Relaxed structures: Fm-3m Ir2P(110) on Pm-3m CoAl(110)

1 cell of Ir2P(110) on 2 of CoAl(110), with [1-10] along [1-10]; the film is strained by +1.8% and +1.8% in the plane and −1.8% along its normal. The learned potential PET-MAD placed the film on the substrate, for up to three pairs of terminations. DFT then relaxed up to 6 Å on each side of the interface, with the rest of the substrate held and the rest of the film rigid, and the same atoms of each slab alone.

The interface (12 Al, 12 Co, 12 Ir and 6 P atoms), relaxed in r2SCAN+rVV10:
42
Lattice="0 3.9832 0 -5.633 0 0 0 0 34.56" pbc="T T F"
Al -4.224 0.005 6.517
Al -1.408 0.005 6.517
Co -5.632 1.994 6.675
Co -2.816 1.994 6.675
Al -4.225 1.991 8.566
Al -1.408 1.991 8.566
Co -2.816 3.982 8.613
Co 0 3.982 8.613
Al -4.225 0 10.56
Al -1.409 0 10.56
Co -2.816 1.992 10.57
Co 0 1.992 10.57
Al -4.225 1.992 12.542
Al -1.409 1.992 12.545
Co -5.631 0 12.567
Co -2.819 0 12.567
Co -5.622 1.992 14.523
Co -2.829 1.992 14.523
Al -4.226 0 14.587
Al -1.409 0 14.564
Al -1.409 1.992 16.421
Al -4.226 1.992 16.532
Co -2.78 0 16.59
Co -0.039 0 16.59
P -1.41 0 18.522
Ir -2.798 1.992 18.526
Ir -0.02 1.992 18.526
Ir -5.629 0.001 20.456
Ir -2.825 0 20.456
P -4.227 1.992 20.5
P -1.411 0 22.39
Ir -2.812 1.992 22.401
Ir -0.009 1.992 22.401
Ir -5.632 0.001 24.33
Ir -2.823 0.001 24.33
P -4.227 1.995 24.311
Ir -2.814 1.99 26.224
Ir -0.009 1.991 26.225
P -1.41 0 26.27
Ir -2.804 0.001 28.104
Ir -0.011 0.002 28.105
P -4.228 2.001 28.119

The strained slab of Fm-3m Ir2P(110) alone (12 Ir and 6 P atoms), relaxed in r2SCAN+rVV10:
18
Lattice="0 3.9832 0 -5.633 0 0 0 0 23.04" pbc="T T F"
P -1.415 0.002 6.728
Ir -2.818 1.994 6.782
Ir -0.012 1.994 6.782
Ir -2.824 0.002 8.646
Ir -0.007 0.002 8.646
P -4.232 1.994 8.634
P -1.415 0.002 10.559
Ir -2.821 1.994 10.554
Ir -0.009 1.994 10.554
Ir -2.827 0.002 12.482
Ir -0.002 0.002 12.482
P -4.231 1.997 12.463
P -1.414 0.002 14.422
Ir -2.818 1.992 14.376
Ir -0.012 1.993 14.377
Ir -2.808 0.002 16.256
Ir -0.015 0.004 16.257
P -4.232 2.002 16.271
